Relaxed structures: Fm-3m ScS(100) on P4/mmm NbIr(100)

3 cells of ScS(100) on 4 of NbIr(100), with [011] along [001]; the film is strained by +4.8% and +3.4% in the plane and −1.1% along its normal. The learned potential PET-MAD placed the film on the substrate, for up to three pairs of terminations. DFT then relaxed up to 6 Å on each side of the interface, with the rest of the substrate held and the rest of the film rigid, and the same atoms of each slab alone.

The interface (20 Ir, 20 Nb, 15 S and 15 Sc atoms), relaxed in r2SCAN+rVV10:
70
Lattice="0 3.857 0 -11.4116 0 0 0 0 38.4" pbc="T T F"
Nb -8.559 0.002 6.649
Nb -5.706 0.002 6.649
Nb -2.853 0.002 6.649
Nb 0 0.002 6.649
Ir -9.985 1.928 7.847
Ir -7.132 1.928 7.847
Ir -4.279 1.928 7.847
Ir -1.426 1.928 7.847
Nb -8.559 0.001 9.368
Nb -5.706 0.001 9.368
Nb -2.853 0.001 9.368
Nb 0 0.001 9.368
Ir -9.985 1.928 10.781
Ir -7.132 1.928 10.781
Ir -4.279 1.928 10.781
Ir -1.426 1.928 10.781
Nb -8.559 0 12.202
Nb -5.706 0 12.202
Nb -2.853 0 12.202
Nb 0 0 12.202
Ir -9.985 1.929 13.629
Ir -7.132 1.929 13.629
Ir -4.279 1.929 13.629
Ir -1.426 1.929 13.629
Nb -8.559 0 15.024
Nb -5.695 0 15.045
Nb -0.011 0 15.044
Nb -2.853 0 15.058
Ir -9.993 1.929 16.453
Ir -7.125 1.929 16.453
Ir -4.28 1.929 16.476
Ir -1.426 1.929 16.477
Nb -11.383 0.001 17.939
Nb -8.559 0.001 17.869
Nb -5.735 0.001 17.939
Nb -2.853 0 17.954
Ir -9.934 1.929 19.245
Ir -7.184 1.929 19.245
Ir -4.317 1.929 19.28
Ir -1.388 1.929 19.279
Sc -10.652 0.002 21.103
Sc -6.466 0.001 21.103
Sc -2.853 0.002 21.086
S -8.559 1.932 21.223
S -4.652 1.93 21.556
S -1.054 1.931 21.556
S -10.439 0.003 23.84
S -6.679 0.003 23.84
Sc -8.559 1.931 23.809
S -2.853 0.003 23.908
Sc -4.785 1.932 23.989
Sc -0.921 1.931 23.989
Sc -10.461 0.003 26.493
Sc -6.658 0.003 26.493
Sc -2.854 0.003 26.493
S -8.559 1.931 26.493
S -4.756 1.931 26.493
S -0.952 1.931 26.493
S -10.461 0.001 29.02
S -6.657 0.001 29.02
S -2.853 0.001 29.02
Sc -8.553 1.933 29.084
Sc -4.75 1.933 29.084
Sc -0.946 1.933 29.084
Sc -10.459 0 31.466
Sc -6.655 0 31.466
Sc -2.851 0 31.466
S -8.556 1.929 31.73
S -4.752 1.929 31.73
S -0.949 1.929 31.73

The strained slab of Fm-3m ScS(100) alone (15 S and 15 Sc atoms), relaxed in r2SCAN+rVV10:
30
Lattice="0 3.857 0 -11.4116 0 0 0 0 24" pbc="T T F"
S -8.555 1.936 6.728
S -4.751 1.936 6.728
S -0.947 1.936 6.728
Sc -10.459 0.006 7.042
Sc -6.652 0.008 7.042
Sc -2.849 0.007 7.041
Sc -8.553 1.937 9.389
Sc -4.753 1.937 9.389
Sc -0.944 1.938 9.389
S -10.456 0.008 9.478
S -6.653 0.008 9.478
S -2.849 0.009 9.478
Sc -10.457 0.01 12.003
Sc -6.653 0.01 12.003
Sc -2.849 0.01 12.003
S -8.555 1.938 12.003
S -4.751 1.938 12.003
S -0.947 1.938 12.003
S -10.456 0.008 14.53
S -6.652 0.008 14.53
S -2.848 0.008 14.53
Sc -8.549 1.94 14.594
Sc -4.745 1.94 14.594
Sc -0.941 1.94 14.594
Sc -10.454 0.007 16.976
Sc -6.651 0.007 16.976
Sc -2.847 0.007 16.976
S -8.552 1.936 17.239
S -4.748 1.936 17.239
S -0.944 1.936 17.239

The interface (20 Ir, 20 Nb, 15 S and 15 Sc atoms), relaxed in r2SCAN+rVV10:
70
Lattice="0 3.857 0 -11.4116 0 0 0 0 38.4" pbc="T T F"
Ir -9.981 1.931 6.549
Ir -7.128 1.931 6.549
Ir -4.275 1.931 6.549
Ir -1.422 1.931 6.549
Nb -8.558 0.006 7.704
Nb -5.705 0.006 7.704
Nb -2.852 0.006 7.704
Nb 0.001 0.006 7.704
Ir -9.984 1.929 9.254
Ir -7.131 1.929 9.254
Ir -4.279 1.929 9.254
Ir -1.426 1.929 9.254
Nb -8.561 0.003 10.678
Nb -5.708 0.003 10.678
Nb -2.855 0.003 10.678
Nb -0.002 0.003 10.678
Ir -9.985 1.929 12.112
Ir -7.132 1.929 12.112
Ir -4.279 1.929 12.112
Ir -1.426 1.929 12.112
Nb -8.559 0 13.538
Nb -5.706 0 13.538
Nb -2.853 0 13.538
Nb 0 0 13.538
Ir -9.976 1.928 14.945
Ir -7.142 1.928 14.944
Ir -4.276 1.929 14.928
Ir -1.431 1.929 14.928
Nb -11.397 0 16.288
Nb -5.724 0 16.288
Nb -8.56 0 16.372
Nb -2.854 0 16.355
Ir -4.259 1.929 17.79
Ir -1.452 1.929 17.79
Ir -9.997 1.929 17.867
Ir -7.126 1.929 17.867
Nb -0.049 0.001 19.04
Nb -5.665 3.856 19.04
Nb -8.563 0.001 19.227
Nb -2.857 0.001 19.19
S -4.707 0.002 21.358
S -1.012 0.002 21.357
Sc -10.327 1.93 21.357
Sc -6.803 1.93 21.358
Sc -2.86 1.93 21.538
S -8.565 0.002 21.613
Sc -8.565 0.002 24.037
Sc -4.664 0.002 23.965
Sc -1.055 0.002 23.965
S -10.502 1.931 23.988
S -6.63 1.931 23.989
S -2.86 1.93 24.036
S -8.566 0.002 26.578
S -4.763 0.002 26.578
S -0.959 0.002 26.578
Sc -10.468 1.931 26.578
Sc -6.665 1.931 26.578
Sc -2.861 1.931 26.578
S -10.467 1.928 29.105
S -6.664 1.928 29.105
S -2.86 1.928 29.105
Sc -8.56 0.004 29.169
Sc -4.756 0.004 29.169
Sc -0.953 0.004 29.169
Sc -10.466 1.928 31.551
Sc -6.662 1.928 31.551
Sc -2.858 1.928 31.551
S -8.563 0 31.815
S -4.759 0 31.815
S -0.956 0 31.815
